Relaxed structures from a DFT study of Mo((CH3)3CN)N adsorbed on Mo/N-terminated β-Mo2N(001)

They can include metastable forms and reference structures, such as a clean host or a free molecule. Learned potentials proposed many of the starting structures, and made any amorphous part.

A slab (C4H9Mo73N38), relaxed in rev-vdW-DF2 with the first 72 atoms held:
124
Lattice="12.0037 0 0 -3.0009 9.0027 0 0 0 27.5" pbc="T T F"
Mo 1.511 1.5 6
Mo 7.512 1.5 6
Mo -1.49 4.501 6
Mo 4.511 4.501 6
Mo 1.51 7.502 6
Mo 7.512 7.502 6
N 0.01 0 6.094
N 6.012 0 6.094
N 3.011 3.001 6.094
N 9.013 3.001 6.094
N 0.01 6.002 6.094
N 6.012 6.002 6.094
Mo 4.511 1.5 6.189
Mo 10.513 1.5 6.189
Mo 1.511 4.501 6.189
Mo 7.512 4.501 6.189
Mo -1.49 7.502 6.189
Mo 4.511 7.502 6.189
Mo 3.011 0 7.997
Mo 9.013 0 7.997
Mo 0.01 3.001 7.997
Mo 6.012 3.001 7.997
Mo 3.011 6.002 7.997
Mo 9.013 6.002 7.997
N 1.511 1.5 8.091
N 7.512 1.5 8.091
N -1.49 4.501 8.091
N 4.511 4.501 8.091
N 1.51 7.502 8.091
N 7.512 7.502 8.091
Mo 0.01 0 8.185
Mo 6.012 0 8.185
Mo 3.011 3.001 8.185
Mo 9.013 3.001 8.185
Mo 0.01 6.002 8.185
Mo 6.012 6.002 8.185
Mo 4.511 1.5 9.993
Mo 10.513 1.5 9.993
Mo 1.511 4.501 9.993
Mo 7.512 4.501 9.993
Mo -1.49 7.502 9.993
Mo 4.511 7.502 9.993
N 3.011 0 10.088
N 9.013 0 10.088
N 0.01 3.001 10.088
N 6.012 3.001 10.088
N 3.011 6.002 10.088
N 9.013 6.002 10.088
Mo 1.511 1.5 10.182
Mo 7.512 1.5 10.182
Mo -1.49 4.501 10.182
Mo 4.511 4.501 10.182
Mo 1.51 7.502 10.182
Mo 7.512 7.502 10.182
Mo 0.01 0 11.99
Mo 6.012 0 11.99
Mo 3.011 3.001 11.99
Mo 9.013 3.001 11.99
Mo 0.01 6.002 11.99
Mo 6.012 6.002 11.99
N 4.511 1.5 12.084
N 10.513 1.5 12.084
N 1.511 4.501 12.084
N 7.512 4.501 12.084
N -1.49 7.502 12.084
N 4.511 7.502 12.084
Mo 3.011 0 12.178
Mo 9.013 0 12.178
Mo 0.01 3.001 12.178
Mo 6.012 3.001 12.178
Mo 3.011 6.002 12.178
Mo 9.013 6.002 12.178
Mo 7.528 1.488 13.995
N 9.017 3.001 14.043
N -2.988 9.001 14.047
N 3.014 8.999 14.047
Mo 1.515 1.504 14.085
N 3.003 3.02 14.068
N 0.001 6.012 14.061
N 6.022 5.992 14.06
Mo 4.498 1.462 14.24
Mo 4.459 4.503 14.191
Mo 10.482 4.522 14.162
Mo 7.577 4.557 14.229
Mo 1.529 7.521 14.166
Mo 7.527 7.502 14.171
Mo 10.506 1.495 14.254
Mo 1.528 4.521 14.265
Mo -1.532 7.472 14.251
Mo 4.506 7.469 14.26
Mo 9.005 0.005 15.948
Mo 6.04 2.942 16.048
Mo -0.014 3.021 15.953
Mo 9.072 3.044 16.045
Mo 0.012 5.992 16.048
Mo 3.023 6.03 16.021
Mo 6.029 5.966 16.046
Mo 9.011 6.015 15.989
Mo 8.943 8.971 16.044
Mo 3.017 0.11 16.063
N 7.599 1.503 16.081
Mo 3.134 2.902 16.132
N 1.369 1.53 16.16
Mo 2.968 8.996 16.193
N 4.506 4.537 16.337
N 1.46 7.5 16.307
N -1.49 4.55 16.358
N 7.49 7.464 16.357
N 3.47 1.445 17.597
Mo 5.194 1.74 18.107
N 6.171 0.092 18.198
H 3.641 6.37 18.197
H 5.551 7.897 18.577
H 1.987 6.747 18.855
C 3.066 6.786 19.06
C 3.533 8.226 19.321
C 5.059 8.258 19.499
H 8.407 0.281 19.693
H 3.293 6.126 19.911
H 5.376 7.61 20.331
H 1.75 8.724 20.48
C 2.845 8.756 20.592
H 6.156 0.795 20.788
H 3.121 8.159 21.474

A slab (C4H9Mo73N38), relaxed in rev-vdW-DF2 with the first 72 atoms held:
124
Lattice="12.0037 0 0 -3.0009 9.0027 0 0 0 27.5" pbc="T T F"
Mo 1.511 1.5 6
Mo 7.512 1.5 6
Mo -1.49 4.501 6
Mo 4.511 4.501 6
Mo 1.51 7.502 6
Mo 7.512 7.502 6
N 0.01 0 6.094
N 6.012 0 6.094
N 3.011 3.001 6.094
N 9.013 3.001 6.094
N 0.01 6.002 6.094
N 6.012 6.002 6.094
Mo 4.511 1.5 6.189
Mo 10.513 1.5 6.189
Mo 1.511 4.501 6.189
Mo 7.512 4.501 6.189
Mo -1.49 7.502 6.189
Mo 4.511 7.502 6.189
Mo 3.011 0 7.997
Mo 9.013 0 7.997
Mo 0.01 3.001 7.997
Mo 6.012 3.001 7.997
Mo 3.011 6.002 7.997
Mo 9.013 6.002 7.997
N 1.511 1.5 8.091
N 7.512 1.5 8.091
N -1.49 4.501 8.091
N 4.511 4.501 8.091
N 1.51 7.502 8.091
N 7.512 7.502 8.091
Mo 0.01 0 8.185
Mo 6.012 0 8.185
Mo 3.011 3.001 8.185
Mo 9.013 3.001 8.185
Mo 0.01 6.002 8.185
Mo 6.012 6.002 8.185
Mo 4.511 1.5 9.993
Mo 10.513 1.5 9.993
Mo 1.511 4.501 9.993
Mo 7.512 4.501 9.993
Mo -1.49 7.502 9.993
Mo 4.511 7.502 9.993
N 3.011 0 10.088
N 9.013 0 10.088
N 0.01 3.001 10.088
N 6.012 3.001 10.088
N 3.011 6.002 10.088
N 9.013 6.002 10.088
Mo 1.511 1.5 10.182
Mo 7.512 1.5 10.182
Mo -1.49 4.501 10.182
Mo 4.511 4.501 10.182
Mo 1.51 7.502 10.182
Mo 7.512 7.502 10.182
Mo 0.01 0 11.99
Mo 6.012 0 11.99
Mo 3.011 3.001 11.99
Mo 9.013 3.001 11.99
Mo 0.01 6.002 11.99
Mo 6.012 6.002 11.99
N 4.511 1.5 12.084
N 10.513 1.5 12.084
N 1.511 4.501 12.084
N 7.512 4.501 12.084
N -1.49 7.502 12.084
N 4.511 7.502 12.084
Mo 3.011 0 12.178
Mo 9.013 0 12.178
Mo 0.01 3.001 12.178
Mo 6.012 3.001 12.178
Mo 3.011 6.002 12.178
Mo 9.013 6.002 12.178
N -0.011 6.014 14.044
N 6.034 5.994 14.034
N 3.023 8.988 14.024
N 9.001 8.999 14.044
Mo 1.522 1.497 14.094
Mo 7.505 1.484 14.108
N 3.008 3.005 14.063
N 9.014 3.002 14.051
Mo 4.51 4.491 14.092
Mo 1.511 7.52 14.115
Mo 4.503 1.498 14.242
Mo -1.504 4.513 14.162
Mo 1.523 4.503 14.249
Mo 7.563 4.542 14.235
Mo -1.536 7.466 14.239
Mo 7.522 7.497 14.165
Mo 10.503 1.493 14.263
Mo 4.52 7.489 14.257
Mo -0.01 2.999 15.951
Mo 9.035 3.015 16.047
Mo 0.011 5.968 16.032
Mo 3.027 6.018 15.967
Mo 6.03 6.019 16.024
Mo 9.021 5.997 15.985
Mo 6.019 8.998 15.977
Mo 8.994 8.996 16.042
Mo 3.099 0.116 16.068
Mo 5.91 2.892 16.085
Mo 5.969 0.025 16.16
N 1.45 1.506 16.211
N 7.569 1.496 16.218
N 4.535 4.545 16.205
N 1.479 7.468 16.216
Mo 2.994 3.01 16.342
N 7.531 7.486 16.343
N -1.495 4.509 16.354
Mo 4.602 1.504 17.916
H 3.687 6.419 18.055
N 3.214 2.804 18.168
N 5.839 0.069 18.258
H 5.384 8.148 18.39
H 2.022 6.557 18.795
C 3.096 6.719 18.96
C 3.397 8.196 19.277
C 4.915 8.419 19.36
H 8.141 0.472 19.571
H 3.436 6.042 19.759
H 5.374 7.789 20.138
H 1.662 8.394 20.58
C 2.75 8.55 20.63
H 5.944 0.604 20.872
H 3.155 7.929 21.443

A slab (C4H9Mo73N38), relaxed in rev-vdW-DF2 with the first 72 atoms held:
124
Lattice="12.0037 0 0 -3.0009 9.0027 0 0 0 27.5" pbc="T T F"
Mo 1.511 1.5 6
Mo 7.512 1.5 6
Mo -1.49 4.501 6
Mo 4.511 4.501 6
Mo 1.51 7.502 6
Mo 7.512 7.502 6
N 0.01 0 6.094
N 6.012 0 6.094
N 3.011 3.001 6.094
N 9.013 3.001 6.094
N 0.01 6.002 6.094
N 6.012 6.002 6.094
Mo 4.511 1.5 6.189
Mo 10.513 1.5 6.189
Mo 1.511 4.501 6.189
Mo 7.512 4.501 6.189
Mo -1.49 7.502 6.189
Mo 4.511 7.502 6.189
Mo 3.011 0 7.997
Mo 9.013 0 7.997
Mo 0.01 3.001 7.997
Mo 6.012 3.001 7.997
Mo 3.011 6.002 7.997
Mo 9.013 6.002 7.997
N 1.511 1.5 8.091
N 7.512 1.5 8.091
N -1.49 4.501 8.091
N 4.511 4.501 8.091
N 1.51 7.502 8.091
N 7.512 7.502 8.091
Mo 0.01 0 8.185
Mo 6.012 0 8.185
Mo 3.011 3.001 8.185
Mo 9.013 3.001 8.185
Mo 0.01 6.002 8.185
Mo 6.012 6.002 8.185
Mo 4.511 1.5 9.993
Mo 10.513 1.5 9.993
Mo 1.511 4.501 9.993
Mo 7.512 4.501 9.993
Mo -1.49 7.502 9.993
Mo 4.511 7.502 9.993
N 3.011 0 10.088
N 9.013 0 10.088
N 0.01 3.001 10.088
N 6.012 3.001 10.088
N 3.011 6.002 10.088
N 9.013 6.002 10.088
Mo 1.511 1.5 10.182
Mo 7.512 1.5 10.182
Mo -1.49 4.501 10.182
Mo 4.511 4.501 10.182
Mo 1.51 7.502 10.182
Mo 7.512 7.502 10.182
Mo 0.01 0 11.99
Mo 6.012 0 11.99
Mo 3.011 3.001 11.99
Mo 9.013 3.001 11.99
Mo 0.01 6.002 11.99
Mo 6.012 6.002 11.99
N 4.511 1.5 12.084
N 10.513 1.5 12.084
N 1.511 4.501 12.084
N 7.512 4.501 12.084
N -1.49 7.502 12.084
N 4.511 7.502 12.084
Mo 3.011 0 12.178
Mo 9.013 0 12.178
Mo 0.01 3.001 12.178
Mo 6.012 3.001 12.178
Mo 3.011 6.002 12.178
Mo 9.013 6.002 12.178
N 5.996 0.017 14.044
N 9.024 2.99 14.037
N 5.998 6.012 14.038
N -2.976 8.981 14.046
Mo 7.531 1.507 14.104
N 3.009 3.003 14.052
Mo -1.487 4.465 14.116
Mo 4.511 4.527 14.119
N 0.011 5.997 14.052
Mo 7.479 7.498 14.109
Mo 1.53 1.489 14.16
Mo 10.514 1.477 14.249
Mo 7.496 4.487 14.238
Mo -1.43 7.549 14.242
Mo 1.503 7.518 14.161
Mo 4.471 1.472 14.263
Mo 1.51 4.497 14.264
Mo 4.513 7.535 14.259
Mo 0.001 0.032 16.034
Mo 9.005 0.003 15.97
Mo 0.014 2.985 15.976
Mo 0.037 5.995 16.042
Mo 3.003 5.995 15.972
Mo -0.016 8.977 15.977
Mo 2.982 2.989 16.054
Mo 5.995 2.985 16.098
Mo 8.938 3.098 16.092
Mo 6.105 5.93 16.098
Mo 2.997 8.971 16.051
N 7.525 1.454 16.218
N 4.447 4.536 16.235
N 1.517 1.477 16.35
N -1.412 4.457 16.257
Mo 9.041 6.022 16.277
N 1.492 7.501 16.343
N 7.492 7.568 16.252
Mo 7.466 4.467 17.83
H 5.206 0.484 18.142
N 8.809 5.787 18.112
N 6.146 3.102 18.183
H 3.54 2.206 18.276
H 6.834 0.637 18.95
C 5.757 0.834 19.05
C 5.489 2.34 19.233
C 3.976 2.617 19.216
H 3.78 3.697 19.267
H 5.361 0.239 19.887
H 3.458 2.115 20.047
H 7.155 2.597 20.613
C 6.071 2.788 20.587
H 5.901 3.866 20.73
H 5.602 2.25 21.425

A slab (C4H9Mo73N38), relaxed in rev-vdW-DF2 with the first 72 atoms held:
124
Lattice="12.0037 0 0 -3.0009 9.0027 0 0 0 27.5" pbc="T T F"
Mo 1.511 1.5 6
Mo 7.512 1.5 6
Mo -1.49 4.501 6
Mo 4.511 4.501 6
Mo 1.51 7.502 6
Mo 7.512 7.502 6
N 0.01 0 6.094
N 6.012 0 6.094
N 3.011 3.001 6.094
N 9.013 3.001 6.094
N 0.01 6.002 6.094
N 6.012 6.002 6.094
Mo 4.511 1.5 6.189
Mo 10.513 1.5 6.189
Mo 1.511 4.501 6.189
Mo 7.512 4.501 6.189
Mo -1.49 7.502 6.189
Mo 4.511 7.502 6.189
Mo 3.011 0 7.997
Mo 9.013 0 7.997
Mo 0.01 3.001 7.997
Mo 6.012 3.001 7.997
Mo 3.011 6.002 7.997
Mo 9.013 6.002 7.997
N 1.511 1.5 8.091
N 7.512 1.5 8.091
N -1.49 4.501 8.091
N 4.511 4.501 8.091
N 1.51 7.502 8.091
N 7.512 7.502 8.091
Mo 0.01 0 8.185
Mo 6.012 0 8.185
Mo 3.011 3.001 8.185
Mo 9.013 3.001 8.185
Mo 0.01 6.002 8.185
Mo 6.012 6.002 8.185
Mo 4.511 1.5 9.993
Mo 10.513 1.5 9.993
Mo 1.511 4.501 9.993
Mo 7.512 4.501 9.993
Mo -1.49 7.502 9.993
Mo 4.511 7.502 9.993
N 3.011 0 10.088
N 9.013 0 10.088
N 0.01 3.001 10.088
N 6.012 3.001 10.088
N 3.011 6.002 10.088
N 9.013 6.002 10.088
Mo 1.511 1.5 10.182
Mo 7.512 1.5 10.182
Mo -1.49 4.501 10.182
Mo 4.511 4.501 10.182
Mo 1.51 7.502 10.182
Mo 7.512 7.502 10.182
Mo 0.01 0 11.99
Mo 6.012 0 11.99
Mo 3.011 3.001 11.99
Mo 9.013 3.001 11.99
Mo 0.01 6.002 11.99
Mo 6.012 6.002 11.99
N 4.511 1.5 12.084
N 10.513 1.5 12.084
N 1.511 4.501 12.084
N 7.512 4.501 12.084
N -1.49 7.502 12.084
N 4.511 7.502 12.084
Mo 3.011 0 12.178
Mo 9.013 0 12.178
Mo 0.01 3.001 12.178
Mo 6.012 3.001 12.178
Mo 3.011 6.002 12.178
Mo 9.013 6.002 12.178
N 3.007 3.001 14.043
Mo 4.496 4.513 13.994
N 0.007 6.003 14.046
N 6.008 6.006 14.048
N 6.001 0.01 14.06
N 9.021 2.982 14.068
Mo -1.495 4.498 14.085
N -2.982 8.993 14.061
Mo 4.447 1.445 14.229
Mo 1.541 1.48 14.161
Mo 7.565 1.499 14.191
Mo 7.525 4.54 14.24
Mo 1.496 7.503 14.171
Mo 7.494 7.484 14.166
Mo 10.496 1.481 14.265
Mo 1.517 4.507 14.254
Mo -1.449 7.533 14.251
Mo 4.516 7.535 14.26
Mo 3.018 5.997 15.948
Mo 0.007 0.01 16.048
Mo 5.994 0.036 16.045
Mo 0.034 2.981 15.953
Mo 2.951 2.958 16.045
Mo 5.983 3.06 16.048
Mo 0.08 6.034 16.044
Mo 0.012 8.99 15.989
Mo 5.999 8.975 16.021
Mo 8.889 3.1 16.132
N 4.424 4.499 16.08
Mo 9.006 5.892 16.063
N -1.349 4.472 16.16
Mo 6.054 6.009 16.193
N 7.518 1.464 16.336
N 7.562 7.505 16.308
N 1.51 1.452 16.358
N 1.532 7.541 16.357
N 8.552 4.557 17.596
Mo 6.829 4.261 18.107
N 5.85 5.908 18.196
H 5.378 8.635 18.193
H 3.466 7.11 18.559
H 7.029 8.254 18.856
C 5.949 8.216 19.058
C 5.479 6.777 19.316
C 3.952 6.746 19.483
H 3.602 5.721 19.674
H 5.72 8.877 19.909
H 3.63 7.395 20.314
H 7.254 6.28 20.487
C 6.158 6.247 20.591
H 5.848 5.205 20.785
H 5.876 6.844 21.472

A slab (C4H9Mo73N38), relaxed in rev-vdW-DF2 with the first 72 atoms held:
124
Lattice="12.0037 0 0 -3.0009 9.0027 0 0 0 27.5" pbc="T T F"
Mo 1.511 1.5 6
Mo 7.512 1.5 6
Mo -1.49 4.501 6
Mo 4.511 4.501 6
Mo 1.51 7.502 6
Mo 7.512 7.502 6
N 0.01 0 6.094
N 6.012 0 6.094
N 3.011 3.001 6.094
N 9.013 3.001 6.094
N 0.01 6.002 6.094
N 6.012 6.002 6.094
Mo 4.511 1.5 6.189
Mo 10.513 1.5 6.189
Mo 1.511 4.501 6.189
Mo 7.512 4.501 6.189
Mo -1.49 7.502 6.189
Mo 4.511 7.502 6.189
Mo 3.011 0 7.997
Mo 9.013 0 7.997
Mo 0.01 3.001 7.997
Mo 6.012 3.001 7.997
Mo 3.011 6.002 7.997
Mo 9.013 6.002 7.997
N 1.511 1.5 8.091
N 7.512 1.5 8.091
N -1.49 4.501 8.091
N 4.511 4.501 8.091
N 1.51 7.502 8.091
N 7.512 7.502 8.091
Mo 0.01 0 8.185
Mo 6.012 0 8.185
Mo 3.011 3.001 8.185
Mo 9.013 3.001 8.185
Mo 0.01 6.002 8.185
Mo 6.012 6.002 8.185
Mo 4.511 1.5 9.993
Mo 10.513 1.5 9.993
Mo 1.511 4.501 9.993
Mo 7.512 4.501 9.993
Mo -1.49 7.502 9.993
Mo 4.511 7.502 9.993
N 3.011 0 10.088
N 9.013 0 10.088
N 0.01 3.001 10.088
N 6.012 3.001 10.088
N 3.011 6.002 10.088
N 9.013 6.002 10.088
Mo 1.511 1.5 10.182
Mo 7.512 1.5 10.182
Mo -1.49 4.501 10.182
Mo 4.511 4.501 10.182
Mo 1.51 7.502 10.182
Mo 7.512 7.502 10.182
Mo 0.01 0 11.99
Mo 6.012 0 11.99
Mo 3.011 3.001 11.99
Mo 9.013 3.001 11.99
Mo 0.01 6.002 11.99
Mo 6.012 6.002 11.99
N 4.511 1.5 12.084
N 10.513 1.5 12.084
N 1.511 4.501 12.084
N 7.512 4.501 12.084
N -1.49 7.502 12.084
N 4.511 7.502 12.084
Mo 3.011 0 12.178
Mo 9.013 0 12.178
Mo 0.01 3.001 12.178
Mo 6.012 3.001 12.178
Mo 3.011 6.002 12.178
Mo 9.013 6.002 12.178
N -0.003 0.016 14.024
N 6.023 0.004 14.044
N 3.032 2.989 14.045
N 8.991 3.009 14.034
Mo 1.511 1.482 14.118
Mo -1.488 4.511 14.089
N 0.013 5.999 14.064
N 6.011 6.001 14.051
Mo 1.498 7.507 14.096
Mo 7.517 7.519 14.105
Mo 4.555 1.535 14.24
Mo 7.502 1.506 14.165
Mo 1.497 4.499 14.249
Mo 4.525 4.491 14.162
Mo 7.46 4.46 14.235
Mo -1.481 7.507 14.242
Mo 10.504 1.514 14.257
Mo 4.522 7.51 14.263
Mo 6.029 0.006 16.042
Mo 9.006 0.004 15.977
Mo -0.007 2.986 15.966
Mo 3.008 3.034 16.032
Mo 6.002 3.006 15.985
Mo 8.992 2.983 16.024
Mo 3.031 6.003 15.951
Mo 5.988 5.986 16.047
Mo 9.114 6.112 16.086
Mo -0.079 8.886 16.068
N 1.541 1.535 16.22
N 10.488 4.458 16.201
N 1.57 7.496 16.214
N 7.454 7.506 16.213
Mo -2.948 8.98 16.16
N 7.491 1.515 16.342
Mo 0.025 5.995 16.343
N 4.514 4.492 16.354
Mo -1.595 7.49 17.917
H -0.676 2.583 18.05
N -0.199 6.198 18.169
N -2.827 8.93 18.257
H 9.634 0.853 18.392
H 0.993 2.446 18.782
C -0.08 2.285 18.953
C 11.624 0.809 19.275
C 10.105 0.587 19.361
H 6.878 8.536 19.579
H -0.416 2.964 19.751
H 9.649 1.222 20.137
C 0.269 0.46 20.627
H 1.358 0.615 20.574
H 9.079 8.407 20.873
H -0.133 1.083 21.439
